Relaxed structures from a DFT study of the aqueous equilibrium [Sc(H2O)7]³⁺ + NH2OH ⇌ [Sc(NH2OH)(H2O)6]³⁺ + H2O; ligand, in any protonation state: hydroxylamine

They can include metastable forms and fragments. Learned potentials proposed many of the starting structures.

A dissolved species (15 H, 1 N, 7 O and 1 Sc atoms, charge +3, singlet), relaxed in B3LYP-D4 in a continuum of water:
24
pbc="F F F"
Sc -0.038 0.292 0.199
N -0.811 -2.635 -0.171
O -1.033 -1.46 0.519
H -0.507 -2.43 -1.143
H -1.675 -3.197 -0.202
O 0.165 -0.648 -1.838
O 1.502 1.571 -0.771
O 0.893 1.395 1.86
O -1.642 0.761 1.666
O -1.355 1.612 -0.932
O 1.723 -1.022 0.462
H -1.849 1.69 1.864
H 1.777 -1.569 1.264
H -1.191 1.842 -1.861
H -0.364 -0.292 -2.571
H 1.618 2.484 -0.462
H 0.582 1.25 2.769
H -2.494 0.309 1.553
H 1.059 -0.789 -2.192
H -2.318 1.6 -0.807
H 1.568 1.6 -1.739
H 2.606 -0.636 0.338
H 1.86 1.474 1.91
H -0.078 -3.203 0.283

A dissolved species (17 H, 1 N, 8 O and 1 Sc atoms, charge +3, singlet), relaxed in B3LYP-D4 in a continuum of water:
27
pbc="F F F"
Sc -0.183 0.157 -0.129
N 1.016 -1.141 2.361
O -0.084 -0.489 1.841
H 1.33 -1.889 1.717
H 0.779 -1.563 3.272
O 0.689 -1.997 -0.264
O 2.075 0.279 0.145
O 0.667 0.156 -2.207
O -1.324 1.665 -1.426
O 0.382 2.188 0.67
O -1.75 -1.138 -1.055
O -2.098 0.748 0.959
H 1.808 -0.492 2.498
H 0.059 -2.734 -0.207
H 1.289 -2.223 -0.994
H 2.485 1.146 -0.003
H 2.666 -0.366 -0.275
H 0.07 -0.058 -2.943
H 1.494 -0.32 -2.385
H -1.898 2.32 -0.998
H -0.8 2.16 -2.078
H -0.33 2.846 0.722
H 0.814 2.2 1.54
H -1.472 -1.725 -1.777
H -2.558 -0.699 -1.368
H -2.155 0.33 1.834
H -2.972 0.639 0.549

A dissolved species (13 H, 1 N, 6 O and 1 Sc atoms, charge +3, singlet), relaxed in B3LYP-D4 in a continuum of water:
21
pbc="F F F"
Sc -0.19 -0.044 -0.297
N 0.156 1.021 2.551
O -0.634 0.824 1.442
H 0.257 2.03 2.75
H 1.102 0.621 2.407
O -0.862 -1.959 0.384
O 0.495 1.802 -1.14
O 0.627 -1.032 -2.04
O -2.069 0.236 -1.262
O 1.777 -0.375 0.579
H -0.976 -2.739 -0.184
H -2.814 -0.387 -1.24
H 2.066 -1.274 0.813
H 1.47 -1.514 -2.054
H 0.703 1.925 -2.082
H 2.559 0.087 0.229
H 0.254 2.672 -0.78
H 0.09 -1.364 -2.778
H -1.432 -2.079 1.161
H -0.265 0.573 3.381
H -2.316 0.977 -1.839

A dissolved species (17 H, 1 N, 8 O and 1 Sc atoms, charge +3, singlet), relaxed in B3LYP-D4 in a continuum of water:
27
pbc="F F F"
Sc -0.188 0.192 0.006
N 0.671 -2.725 0.105
O -0.4 -1.87 -0.063
H 0.345 -3.702 0.124
H 1.166 -2.512 0.99
O -1.083 0.793 1.96
O 1.229 -0.53 1.683
O 1.799 -0.374 -0.974
O -2.42 -0.363 -0.021
O -1.244 2.107 -0.65
O -0.594 0.071 -2.204
O 1.108 1.985 0.457
H 1.356 -2.615 -0.661
H -2.042 0.941 1.96
H -0.686 1.532 2.45
H 0.867 -0.446 2.581
H 2.151 -0.231 1.742
H 2.643 -0.116 -0.569
H 1.892 -0.182 -1.921
H -2.978 0.025 -0.713
H -2.523 -1.326 -0.107
H -1.975 2.057 -1.287
H -1.548 2.702 0.055
H -0.398 -0.776 -2.636
H -0.249 0.762 -2.793
H 2.052 1.868 0.645
H 1.048 2.733 -0.16

A dissolved species with 12 outer waters (39 H, 1 N, 19 O and 1 Sc atoms, charge +3, singlet), relaxed in B3LYP-D4 in a continuum of water:
60
pbc="F F F"
Sc -1.124 0.099 0.113
N -2.265 -2.721 0.115
O -2.426 -1.469 0.691
H -1.88 -2.606 -0.846
H -3.171 -3.211 0.066
O -1.039 -1.153 -1.77
O 0.399 1.259 -0.84
O -0.116 0.923 1.89
O -2.67 1.188 1.296
O -2.46 1.145 -1.28
O 0.341 -1.489 0.51
H -2.647 1.133 2.284
H 0.404 -1.862 1.423
H -2.31 1.061 -2.252
H -1.459 -0.767 -2.571
H 1.214 1.649 -0.417
H -0.658 1.032 2.703
H -3.591 1.068 1.021
H -0.129 -1.408 -2.078
H -2.621 2.108 -1.095
H 0.56 1.231 -1.821
H 1.245 -1.565 0.114
H 0.739 0.543 2.212
H -1.609 -3.303 0.658
O 3.889 0.126 1.144
H 3.329 -0.049 1.943
H 4.81 0.126 1.446
O -2.168 -1.808 3.384
H -2.369 -1.692 2.418
H -2.834 -2.421 3.729
O 2.856 -1.757 -0.49
H 3.24 -2.619 -0.269
H 3.354 -1.089 0.049
O 0.457 -2.421 3.066
H 0.673 -3.351 3.229
H -0.495 -2.302 3.312
O 0.838 0.999 -3.483
H 1.52 1.56 -3.923
H 1.206 0.09 -3.41
O -1.786 0.524 -3.803
H -2.219 0.561 -4.668
H -0.842 0.797 -3.921
O -2.912 3.756 -0.748
H -2.802 3.883 0.208
H -2.244 4.336 -1.148
O 2.05 -0.221 3.09
H 1.584 -1.08 3.232
H 2.201 0.154 3.971
O 1.429 -1.591 -2.791
H 1.591 -2.358 -3.36
H 2.061 -1.665 -2.036
O -2.02 0.844 3.855
H -2.145 -0.134 3.928
H -2.323 1.247 4.682
O 2.618 2.333 0.153
H 3.157 1.596 0.532
H 2.442 2.927 0.898
O 2.666 2.664 -4.679
H 3.46 2.798 -4.137
H 3.004 2.35 -5.532

A dissolved species with 12 outer waters (41 H, 1 N, 20 O and 1 Sc atoms, charge +3, singlet), relaxed in B3LYP-D4 in a continuum of water:
63
pbc="F F F"
Sc -0.065 0.246 -0.379
N 0.985 -2.031 1.462
O -0.11 -1.469 0.826
H 0.937 -3.061 1.343
H 0.995 -1.761 2.46
O -1.428 1.341 0.951
O 1.116 1.104 1.41
O 2.143 -0.641 -0.526
O -2.048 -0.829 -0.606
O -1.436 1.595 -1.855
O 0.218 -0.935 -2.277
O 1.152 1.807 -1.352
H 1.85 -1.689 1
H -2.388 1.18 1.1
H -1.203 2.244 1.255
H 0.773 0.733 2.261
H 2.094 1.107 1.506
H 2.87 0.02 -0.619
H 2.088 -1.1 -1.381
H -2.839 -0.391 -0.984
H -1.967 -1.726 -0.997
H -2.396 1.485 -1.681
H -1.249 2.547 -1.702
H -0.259 -1.799 -2.253
H -0.066 -0.469 -3.105
H 2.112 1.873 -1.143
H 0.78 2.721 -1.358
O -0.609 0.667 -4.29
H -1.037 1.139 -3.537
H -1.337 0.352 -4.846
O 3.777 1.518 -0.709
H 4.59 1.632 -1.222
H 4.014 1.586 0.245
O -0.352 4.039 -1.166
H -0.276 4.137 -0.188
H -0.217 4.915 -1.555
O 3.831 1.347 1.987
H 4.306 0.589 2.364
H 3.992 2.081 2.601
O -0.056 3.651 1.517
H 0.604 2.928 1.593
H 0.02 4.182 2.324
O 0.554 -4.423 -0.007
H 1.378 -4.292 -0.541
H 0.505 -5.374 0.173
O 0.202 -0.204 3.626
H -0.724 -0.51 3.504
H 0.266 0.113 4.539
O 2.768 -3.823 -1.505
H 3.256 -3.116 -1.053
H 2.47 -3.417 -2.335
O -2.177 -1.309 2.603
H -2.427 -2.19 2.918
H -1.52 -1.46 1.874
O -3.957 0.525 1.583
H -4.378 1.011 2.308
H -3.467 -0.224 2.004
O -4.049 0.932 -1.163
H -4.876 0.782 -1.644
H -4.258 0.857 -0.206
O -1.21 -3.195 -1.712
H -0.647 -3.736 -1.103
H -1.617 -3.812 -2.338
